Relaxed surfaces of Ga2Zr3Ge3Te (Pmmn)

Miller indices refer to the conventional cell with roughly a = 3.9 Å, b = 3.8 Å, c = 23.8 Å. A slab's termination, or an adsorbate's site, needn't be the most stable one. Unless it was free, the lattice is the bulk crystal's, which may come from another functional.

A (001) slab (4 Ga, 6 Ge, 2 Te and 6 Zr atoms), relaxed in r2SCAN:
18
Lattice="3.8043 0 0 0 3.8348 0 0 0 36.6709" pbc="T T F"
Te 2.853 0.959 7.39
Zr 0.951 2.876 8.628
Ga 0.951 0.959 10.845
Ge 2.853 2.876 10.807
Zr 2.853 0.959 13.075
Ge 0.951 2.876 13.716
Ge 2.853 2.876 15.622
Zr 0.951 0.959 16.054
Ga 2.853 0.959 18.337
Ga 0.951 2.876 18.334
Zr 2.853 2.876 20.617
Ge 0.951 0.959 21.049
Ge 2.853 0.959 22.955
Zr 0.951 2.876 23.596
Ga 2.853 2.876 25.826
Ge 0.951 0.959 25.864
Zr 2.853 0.959 28.043
Te 0.951 2.876 29.281

A (111) slab (16 Ga, 24 Ge, 8 Te and 24 Zr atoms), relaxed in r2SCAN:
72
Lattice="5.4017 0 0 2.6793 24.1382 0 0 0 25.735" pbc="T T F"
Ge 4.109 5.056 7.919
Ge 2.671 21.428 8.231
Zr 1.383 5.723 8.308
Te 1.298 11.118 8.321
Ga 5.428 17.296 8.346
Ga 8.048 23.92 8.273
Ge 2.641 17.158 8.367
Te 4.097 14.067 8.617
Zr 5.318 22.297 8.743
Zr 3.986 10.174 8.81
Ge 2.695 3.265 8.95
Zr 5.375 2.685 9.156
Zr 6.791 14.887 9.233
Ge 6.583 19.787 9.425
Ge 2.674 7.89 9.558
Ga 5.385 7.877 9.642
Zr 3.9 19.238 9.617
Ga 1.392 0.281 10.315
Ga 3.936 0.303 10.26
Ge 1.341 4.848 10.797
Zr 4.026 5.487 10.777
Ga 2.699 16.821 10.89
Ge 5.413 16.79 10.879
Zr 1.315 9.991 11.232
Zr 2.623 22.018 11.186
Ge 5.337 21.536 11.269
Te 4.025 11.181 11.38
Te 6.744 13.29 11.622
Zr 2.708 2.409 11.723
Zr 4.044 14.454 11.742
Ge 5.408 2.795 11.859
Ga 2.695 7.653 12.225
Ge 5.378 7.667 12.247
Zr 6.689 18.925 12.258
Ge 3.977 19.528 12.348
Ga 6.748 24.132 12.843
Ga 1.333 0.006 12.892
Ge 4.104 4.611 13.387
Zr 1.392 5.213 13.477
Ge 2.703 16.471 13.489
Ga 5.386 16.485 13.51
Ge 2.673 21.343 13.876
Zr 4.037 9.684 13.993
Zr 5.373 21.729 14.012
Te 1.337 10.848 14.113
Te 4.056 12.957 14.355
Zr 5.458 2.121 14.549
Ge 2.744 2.603 14.466
Zr 6.766 14.147 14.503
Ga 5.382 7.317 14.845
Ge 2.668 7.349 14.856
Ge 6.74 19.29 14.938
Zr 4.055 18.651 14.958
Ga 6.689 23.857 15.42
Ga 4.145 23.835 15.475
Zr 4.181 4.9 16.118
Ga 2.696 16.262 16.093
Ge 5.407 16.248 16.177
Ge 1.498 4.351 16.31
Zr 1.29 9.251 16.502
Zr 2.706 21.453 16.579
Ge 5.386 20.873 16.785
Zr 4.095 13.964 16.925
Zr 2.763 1.841 16.992
Te 3.984 10.072 17.118
Ga 2.653 6.842 17.389
Ge 5.439 6.98 17.368
Te 6.783 13.02 17.414
Zr 6.698 18.415 17.427
Ga 0.033 0.218 17.462
Ge 5.41 2.71 17.504
Ge 3.972 19.082 17.816

A (113) slab (20 Ga, 30 Ge, 10 Te and 30 Zr atoms), relaxed in r2SCAN:
90
Lattice="5.4017 0 0 2.6361 25.3181 0 0 0 27.489" pbc="T T F"
Te 4.065 16.634 7.374
Ge 1.407 6.962 7.473
Ga 5.19 19.543 7.783
Ge 2.456 19.727 7.894
Ge 5.426 4.969 8.049
Zr 4.088 7.492 8.029
Zr 2.723 4.465 8.206
Zr 6.757 17.24 8.198
Ga 1.676 1.788 8.728
Ga 4.318 1.384 8.787
Ge 2.614 24.057 8.845
Te 3.969 12.585 9.023
Zr 5.291 24.413 9.252
Zr 1.264 11.691 9.424
Ge 6.624 21.892 9.388
Zr 3.923 21.319 9.529
Ge 5.365 9.297 9.742
Ga 2.665 9.244 9.855
Te 6.704 14.997 10.031
Ga 2.672 18.677 10.235
Ge 5.378 18.67 10.206
Ge 4.05 6.066 10.252
Zr 1.318 6.682 10.368
Zr 5.424 3.423 10.518
Zr 4.005 16.173 10.485
Ge 2.72 3.825 10.785
Ga 1.302 0.817 11.173
Ga 3.989 0.851 11.297
Ge 5.292 23.128 11.594
Zr 2.575 23.593 11.696
Zr 4.009 10.988 11.782
Zr 6.647 20.401 12.054
Te 1.309 12.046 12.175
Ga 5.4 8.48 12.319
Ge 3.937 20.957 12.257
Ge 2.688 8.476 12.362
Ge 2.676 17.72 12.641
Ga 5.349 17.749 12.641
Ge 1.364 5.247 12.7
Te 4.012 14.141 12.667
Zr 4.063 5.862 12.935
Zr 6.713 15.235 13.084
Zr 2.715 2.59 13.2
Ge 5.417 3.005 13.314
Ga 1.352 0.018 13.716
Ga 6.685 25.3 13.773
Ge 2.621 22.314 14.174
Zr 5.323 22.728 14.289
Zr 1.324 10.083 14.405
Zr 3.975 19.456 14.554
Ga 2.689 7.569 14.848
Ge 5.362 7.598 14.848
Te 4.026 11.177 14.822
Ge 6.673 20.071 14.789
Ge 5.35 16.842 15.127
Ge 4.1 4.361 15.232
Ga 2.638 16.838 15.17
Te 6.728 13.272 15.314
Zr 1.391 4.917 15.435
Zr 4.028 14.33 15.707
Zr 5.463 1.725 15.793
Ge 2.746 2.19 15.895
Ga 4.049 24.467 16.192
Ga 6.735 24.501 16.316
Ge 5.318 21.493 16.704
Zr 4.033 9.145 17.004
Zr 2.614 21.895 16.971
Zr 6.72 18.636 17.121
Ge 3.988 19.252 17.237
Ge 2.659 6.648 17.283
Ga 5.366 6.641 17.254
Te 1.334 10.321 17.458
Ga 5.373 16.074 17.634
Ge 2.673 16.021 17.747
Zr 4.114 3.999 17.96
Ge 1.414 3.426 18.101
Zr 6.773 13.627 18.065
Zr 2.747 0.905 18.237
Te 4.069 12.733 18.466
Ge 5.423 1.261 18.644
Ga 3.72 23.934 18.702
Ga 6.362 23.531 18.761
Zr 1.28 8.078 19.291
Zr 5.315 20.853 19.283
Ge 2.611 20.349 19.44
Zr 3.95 17.826 19.46
Ge 5.581 5.591 19.595
Ga 2.848 5.775 19.706
Ge 6.631 18.356 20.016
Te 3.973 8.684 20.115

A (113) slab (20 Ga, 30 Ge, 10 Te and 30 Zr atoms), relaxed in r2SCAN:
90
Lattice="5.4017 0 0 2.6361 25.3181 0 0 0 27.7941" pbc="T T F"
Te 1.315 11.687 7.802
Ge 5.39 22.997 7.75
Zr 2.679 23.559 8.186
Zr 4.017 10.922 8.288
Ga 5.377 1.163 8.441
Ge 4.031 21.008 8.389
Zr 6.719 20.445 8.614
Ge 2.848 8.447 8.742
Te 4.059 14.273 8.815
Ge 1.356 5.454 8.853
Ga 5.433 8.327 8.908
Ge 2.58 17.766 8.895
Ga 5.405 17.854 9.099
Ge 5.387 3.433 9.446
Zr 4.013 5.882 9.357
Zr 2.676 2.623 9.532
Zr 6.762 15.25 9.498
Ga 6.585 25.226 10.103
Ga 4.057 25.26 10.145
Ge 2.64 22.289 10.54
Zr 1.385 10.126 10.57
Zr 5.318 22.706 10.629
Zr 3.964 19.491 10.9
Te 4.067 11.251 11.034
Ge 6.688 20.039 11.218
Ga 2.714 7.616 11.269
Ge 5.419 7.587 11.356
Ga 2.652 16.907 11.421
Te 6.745 13.25 11.543
Ge 5.367 16.839 11.47
Ge 4.024 4.384 11.59
Zr 1.311 5.053 11.752
Zr 4.033 14.35 11.93
Zr 5.403 1.76 11.977
Ge 2.705 2.181 12.177
Ga 4.009 24.447 12.646
Ga 6.74 24.455 12.635
Ge 5.367 21.455 13.091
Zr 2.672 21.846 13.212
Zr 4.057 9.263 13.283
Te 1.357 10.311 13.549
Zr 6.751 18.559 13.496
Ge 4.051 19.206 13.706
Ge 2.72 6.737 13.842
Ga 5.428 6.732 13.829
Ge 2.682 15.988 13.952
Ga 5.375 15.993 13.965
Ge 1.351 3.519 14.089
Te 4.045 12.414 14.245
Zr 4.052 4.166 14.298
Zr 6.746 13.462 14.511
Zr 2.729 0.879 14.582
Ge 5.436 1.271 14.703
Ga 4.029 23.596 15.149
Ga 6.7 23.588 15.159
Ge 2.697 20.544 15.617
Zr 5.401 20.965 15.817
Zr 1.369 8.375 15.864
Zr 4.091 17.672 16.042
Ge 6.78 18.341 16.204
Ge 5.436 5.886 16.324
Te 4.058 9.475 16.251
Ga 2.749 5.818 16.373
Ge 5.385 15.138 16.438
Ga 2.687 15.109 16.525
Ge 4.116 2.687 16.576
Te 1.334 11.474 16.761
Zr 1.438 3.234 16.894
Zr 0.084 0.019 17.165
Zr 4.016 12.599 17.224
Ge 2.762 0.437 17.254
Ga 3.981 22.783 17.649
Ga 6.855 22.817 17.691
Zr 4.042 7.475 18.296
Ge 5.416 19.292 18.348
Zr 2.726 20.102 18.262
Zr 6.791 16.843 18.437
Ga 5.398 4.871 18.695
Ge 2.822 4.959 18.899
Ga 5.37 14.398 18.886
Ge 4.046 17.271 18.941
Te 1.342 8.452 18.979
Ge 2.554 14.279 19.052
Zr 4.084 2.28 19.18
Ge 1.371 1.717 19.405
Ga 5.426 21.562 19.353
Zr 1.384 11.803 19.506
Zr 5.358 24.484 19.608
Te 4.087 11.038 19.992
Ge 2.647 25.047 20.044

A (112) slab (16 Ga, 24 Ge, 8 Te and 24 Zr atoms), relaxed in r2SCAN:
72
Lattice="5.4017 0 0 -0.0432 24.5873 0 0 0 26.1446" pbc="T T F"
Ge 1.423 6.182 7.343
Zr 4.103 6.765 7.823
Ge 0.028 4.265 8.135
Zr 2.712 3.771 8.404
Te 3.987 12.116 8.449
Zr 1.271 11.101 8.825
Te 1.374 15.241 9.06
Ga 4.151 0.918 9.231
Ga 1.555 1.126 9.22
Ga 2.465 18.136 9.167
Ge 5.133 18.397 9.205
Ge 5.368 8.765 9.312
Ga 2.678 8.74 9.377
Ge 5.357 22.889 9.667
Zr 4.071 15.886 9.832
Zr 2.63 23.181 10.078
Ge 4.048 5.606 10.207
Zr 1.314 6.24 10.25
Ge 3.949 20.706 10.458
Zr 0.014 3.007 10.738
Zr 1.242 20.144 10.673
Ge 2.712 3.429 11.041
Zr 4.005 10.67 11.21
Te 1.309 11.861 11.483
Ga 0.007 17.597 11.645
Ge 2.701 17.578 11.664
Ga 1.281 0.508 11.766
Ga 3.985 0.582 11.809
Ga -0.007 8.241 11.927
Ge 2.673 8.245 11.944
Te 4.025 13.973 11.97
Zr 1.327 15.144 12.229
Zr 5.273 22.631 12.521
Ge 2.595 22.146 12.572
Ge 1.392 5.128 12.734
Zr 4.077 5.655 12.891
Zr 3.961 19.526 13.254
Ge 1.244 20.052 13.41
Zr 2.765 2.55 13.624
Ge 0.041 3.035 13.573
Zr 1.309 10.037 13.916
Te 4.013 11.207 14.174
Ga 2.643 16.939 14.218
Ge 5.364 16.936 14.2
Ga 4.096 0.011 14.335
Ga 1.398 0.086 14.378
Ga 2.63 7.584 14.5
Ge 5.337 7.603 14.481
Te 1.327 13.32 14.661
Zr 4.032 14.51 14.935
Ge 5.326 21.751 15.104
Zr 2.622 22.173 15.407
Zr 1.394 5.036 15.471
Ge 4.089 4.475 15.687
Zr 1.322 18.941 15.895
Ge 3.99 19.574 15.938
Zr 0.006 2 16.066
Zr 3.967 9.294 16.313
Ge 2.681 2.291 16.478
Ge 2.67 16.415 16.832
Ga 5.36 16.44 16.767
Ge 2.905 6.783 16.94
Ga 1.081 24.055 16.924
Ga 3.887 24.263 16.913
Ga 0.171 7.044 16.977
Te 1.263 9.939 17.085
Zr 1.365 14.079 17.32
Te 4.051 13.065 17.696
Zr 5.325 21.41 17.74
Ge 2.608 20.916 18.01
Zr 3.935 18.416 18.321
Ge 1.213 18.999 18.802

A (111) slab (16 Ga, 24 Ge, 8 Te and 24 Zr atoms), relaxed in r2SCAN:
72
Lattice="5.4017 0 0 2.6793 24.1382 0 0 0 25.4761" pbc="T T F"
Te 3.947 14.24 7.002
Ge 2.637 3.573 7.643
Zr 6.639 14.946 7.775
Zr 5.333 2.894 7.896
Ge 6.779 20.097 8.09
Zr 4.096 19.423 8.296
Ga 5.437 7.786 8.662
Ge 2.648 7.862 8.698
Ga 1.234 0.369 8.849
Ga 4.035 0.35 8.862
Ge 5.354 16.988 9.028
Ge 1.276 5.126 9.075
Ga 2.671 16.992 9.094
Ge 5.384 21.949 9.255
Zr 3.964 5.561 9.44
Te 4.105 10.614 9.557
Zr 2.682 22.051 9.768
Te 6.716 13.212 9.964
Zr 1.399 9.849 10.144
Zr 3.997 14.567 10.089
Zr 2.654 2.433 10.289
Ge 5.372 2.923 10.524
Zr 6.721 19 10.754
Ge 4.037 19.656 10.897
Ga 2.744 7.582 11.235
Ge 5.442 7.61 11.236
Ga 1.331 0.043 11.44
Ga 4.056 0.046 11.443
Ge 2.664 16.538 11.642
Ga 5.371 16.568 11.635
Ge 4.024 4.617 12.007
Zr 1.336 5.213 12.041
Zr 5.381 21.744 12.317
Ge 2.68 21.338 12.397
Zr 4.073 9.69 12.604
Te 4.035 12.988 12.597
Te 1.367 10.848 12.88
Zr 6.731 14.146 12.872
Ge 2.722 2.498 13.079
Zr 5.422 2.092 13.159
Zr 4.066 18.623 13.435
Ge 6.779 19.219 13.47
Ge 2.738 7.298 13.834
Ga 5.432 7.268 13.841
Ga 4.07 23.793 14.036
Ga 6.747 23.79 14.033
Ge 5.361 16.226 14.24
Ga 2.658 16.254 14.241
Ge 1.365 4.18 14.579
Zr 4.083 4.836 14.722
Ge 5.431 20.913 14.952
Zr 2.748 21.403 15.187
Zr 4.003 13.987 15.332
Zr 1.404 9.269 15.387
Te 4.088 10.624 15.512
Zr 2.719 1.785 15.708
Te 6.698 13.222 15.919
Zr 6.84 18.275 16.036
Ge 5.419 1.887 16.222
Ga 2.731 6.844 16.382
Ge 5.449 6.848 16.449
Ge 4.126 18.71 16.402
Ga 4.168 23.467 16.627
Ga 6.768 23.486 16.614
Ge 2.753 15.974 16.778
Ga 5.366 16.05 16.814
Zr 1.305 4.413 17.18
Ge 4.024 3.739 17.386
Zr 5.471 20.942 17.58
Zr 4.164 8.89 17.701
Ge 2.765 20.263 17.833
Te 1.455 9.596 18.475

A (112) slab (16 Ga, 24 Ge, 8 Te and 24 Zr atoms), relaxed in r2SCAN:
72
Lattice="5.4017 0 0 -0.0432 24.5873 0 0 0 25.2148" pbc="T T F"
Ge 4.044 20.869 7.642
Zr 1.357 20.154 7.791
Ge 2.683 3.958 7.93
Te 1.323 11.562 7.949
Zr 5.372 3.244 8.09
Ge 2.542 17.504 8.272
Zr 4.017 10.695 8.403
Ga 0.017 17.681 8.54
Te 4.041 14.074 8.574
Ga 1.265 0.592 8.803
Ga 4.078 0.574 8.81
Ge 2.811 8.297 9.047
Ge 2.662 22.612 8.958
Ga 0.025 8.187 9.243
Zr 1.337 15.053 9.186
Ge 1.308 5.478 9.398
Zr -0.037 22.622 9.493
Zr 4.014 5.75 9.892
Zr 3.912 19.433 10.117
Zr 2.697 2.517 10.412
Ge 1.25 20.097 10.402
Ge 0.025 3.084 10.705
Zr 1.372 10.148 10.801
Ga 2.598 16.936 10.889
Ge 5.327 16.851 10.966
Te 4.059 11.282 11.096
Ga 1.344 0.026 11.347
Ga 4.063 0.014 11.341
Te 1.313 13.308 11.452
Ga 2.778 7.744 11.63
Zr 3.997 14.443 11.649
Ge 0.064 7.717 11.761
Ge 5.323 21.653 12.03
Zr 2.633 22.067 11.986
Ge 4.065 4.562 12.338
Zr 1.38 5.225 12.378
Zr 1.3 18.769 12.837
Ge 4.015 19.432 12.877
Zr 0.046 1.927 13.229
Ge 2.758 2.341 13.184
Ge 2.616 16.277 13.454
Zr 4.083 9.551 13.566
Ga 5.303 16.25 13.585
Te 1.366 10.686 13.763
Ga 1.335 23.968 13.868
Ga 4.018 23.98 13.874
Te 4.022 12.712 14.119
Ge 2.754 7.143 14.248
Ga 0.082 7.058 14.325
Zr 1.307 13.846 14.414
Ge 2.654 20.91 14.51
Ge 1.429 3.897 14.812
Zr -0.018 21.477 14.803
Zr 4.168 4.561 15.098
Zr 4.067 18.244 15.323
Zr 2.717 1.372 15.722
Ge 1.371 18.515 15.817
Zr 1.342 8.941 16.029
Ga 2.655 15.807 15.972
Ge 5.27 15.697 16.168
Ge 0.018 1.382 16.256
Ga 1.414 23.402 16.412
Ga 4.003 23.42 16.405
Te 4.04 9.92 16.641
Ga 2.662 6.312 16.675
Zr 4.064 13.299 16.812
Ge 0.137 6.49 16.943
Zr 2.709 20.75 17.125
Te 1.356 12.432 17.266
Ge -0.003 20.036 17.284
Zr 1.323 3.84 17.424
Ge 4.037 3.125 17.573

A (110) slab (16 Ga, 24 Ge, 8 Te and 24 Zr atoms), relaxed in r2SCAN with the first 36 atoms held:
72
Lattice="5.4017 0 0 0 23.9866 0 0 0 27.1534" pbc="T T F"
Zr 0.011 2.279 11.551
Ge 2.712 2.714 11.551
Ga 0.011 7.493 11.551
Ge 2.712 7.52 11.551
Ge 0.011 16.467 11.551
Ga 2.712 16.494 11.551
Ge 0.011 21.272 11.551
Zr 2.712 21.707 11.551
Ga 1.372 -0.001 12.902
Ga 4.073 0.001 12.902
Ge 1.372 4.619 12.902
Zr 4.073 5.259 12.902
Zr 1.372 9.702 12.902
Te 4.073 10.835 12.902
Te 1.372 13.151 12.902
Zr 4.073 14.285 12.902
Zr 1.372 18.728 12.902
Ge 4.073 19.368 12.902
Zr 2.733 2.279 14.252
Ge 0.032 2.714 14.252
Ge 0.032 7.52 14.252
Ga 2.733 7.493 14.252
Ga 0.032 16.494 14.252
Ge 2.733 16.467 14.252
Ge 2.733 21.272 14.252
Zr 0.032 21.707 14.252
Ga 1.394 0.001 15.602
Ga 4.094 -0.001 15.602
Ge 4.094 4.619 15.602
Zr 1.394 5.259 15.602
Zr 4.094 9.702 15.602
Te 1.394 10.835 15.602
Te 4.094 13.151 15.602
Zr 1.394 14.285 15.602
Zr 4.094 18.728 15.602
Ge 1.394 19.368 15.602
Ga 0.074 0.531 8.118
Ga 2.775 23.456 8.118
Ge 0.086 3.062 8.616
Ge 2.787 20.925 8.616
Zr 2.727 2.221 8.951
Zr 0.026 21.766 8.951
Te 1.298 10.543 9.856
Te 3.999 13.444 9.856
Ge 4.057 4.625 10.014
Ge 1.356 19.361 10.014
Zr 1.363 5.143 10.314
Zr 4.064 18.844 10.314
Ga 4.079 0.009 10.382
Zr 3.989 9.676 10.417
Zr 1.288 14.311 10.417
Ga 1.378 23.977 10.382
Ge 2.701 7.455 16.846
Ga 5.391 7.482 16.815
Ge 0 16.531 16.846
Ga 2.69 16.505 16.815
Zr 0.138 2.424 16.879
Zr 2.839 21.563 16.879
Ge 2.822 2.837 17.13
Ge 0.121 21.15 17.13
Zr 4.114 5.228 18.218
Zr 1.324 9.534 18.175
Zr 4.024 14.453 18.175
Zr 1.413 18.759 18.218
Ge 1.421 4.486 18.543
Ge 4.122 19.501 18.543
Te 4.026 10.483 18.679
Te 1.325 13.503 18.679
Ge 0.371 7.122 19.295
Ge 3.072 16.864 19.295
Ga 3.12 7.684 19.393
Ga 0.419 16.303 19.393

A (110) slab (16 Ga, 24 Ge, 8 Te and 24 Zr atoms), relaxed in r2SCAN with the first 36 atoms held:
72
Lattice="5.4017 0 0 0 23.9866 0 0 0 24.4526" pbc="T T F"
Zr 2.69 2.279 10.201
Ge 5.391 2.714 10.201
Ga 2.69 7.493 10.201
Ge 5.391 7.52 10.201
Ge 2.69 16.467 10.201
Ga 5.391 16.494 10.201
Ge 2.69 21.272 10.201
Zr 5.391 21.707 10.201
Ga 1.35 0.001 11.551
Ga 4.051 -0.001 11.551
Ge 4.051 4.619 11.551
Zr 1.35 5.259 11.551
Zr 4.051 9.702 11.551
Te 1.35 10.835 11.551
Te 4.051 13.151 11.551
Zr 1.35 14.285 11.551
Zr 4.051 18.728 11.551
Ge 1.35 19.368 11.551
Zr 0.011 2.279 12.902
Ge 2.712 2.714 12.902
Ga 0.011 7.493 12.902
Ge 2.712 7.52 12.902
Ge 0.011 16.467 12.902
Ga 2.712 16.494 12.902
Ge 0.011 21.272 12.902
Zr 2.712 21.707 12.902
Ga 1.372 -0.001 14.252
Ga 4.073 0.001 14.252
Ge 1.372 4.619 14.252
Zr 4.073 5.259 14.252
Zr 1.372 9.702 14.252
Te 4.073 10.835 14.252
Te 1.372 13.151 14.252
Zr 4.073 14.285 14.252
Zr 1.372 18.728 14.252
Ge 4.073 19.368 14.252
Ge 2.609 2.932 7.369
Ge 5.31 21.054 7.369
Zr 5.3 2.326 7.634
Zr 2.599 21.661 7.634
Ga 0.284 7.103 7.684
Ge 2.82 7.6 7.67
Ge 0.12 16.386 7.67
Ga 2.985 16.884 7.684
Ge 1.254 4.668 8.581
Te 4.167 10.733 8.568
Te 1.466 13.254 8.568
Ge 3.954 19.318 8.581
Ga 1.245 0.012 8.805
Ga 3.946 23.974 8.805
Zr 3.93 5.23 8.86
Zr 1.468 9.681 8.917
Zr 4.169 14.305 8.917
Zr 1.229 18.757 8.86
Ga 2.723 7.464 15.54
Ga 0.022 16.523 15.54
Zr 2.704 2.294 15.637
Zr 0.004 21.692 15.637
Ge 0.037 7.477 15.678
Ge 2.738 16.509 15.678
Ge 0.001 2.608 16.017
Ge 2.702 21.378 16.017
Zr 4.165 9.645 16.728
Zr 1.465 14.341 16.728
Ga 1.327 0.017 16.81
Zr 1.294 5.178 16.774
Zr 3.995 18.809 16.774
Ga 4.028 23.969 16.81
Ge 4.007 4.508 17.042
Ge 1.306 19.479 17.042
Te 1.455 10.513 17.301
Te 4.155 13.473 17.301
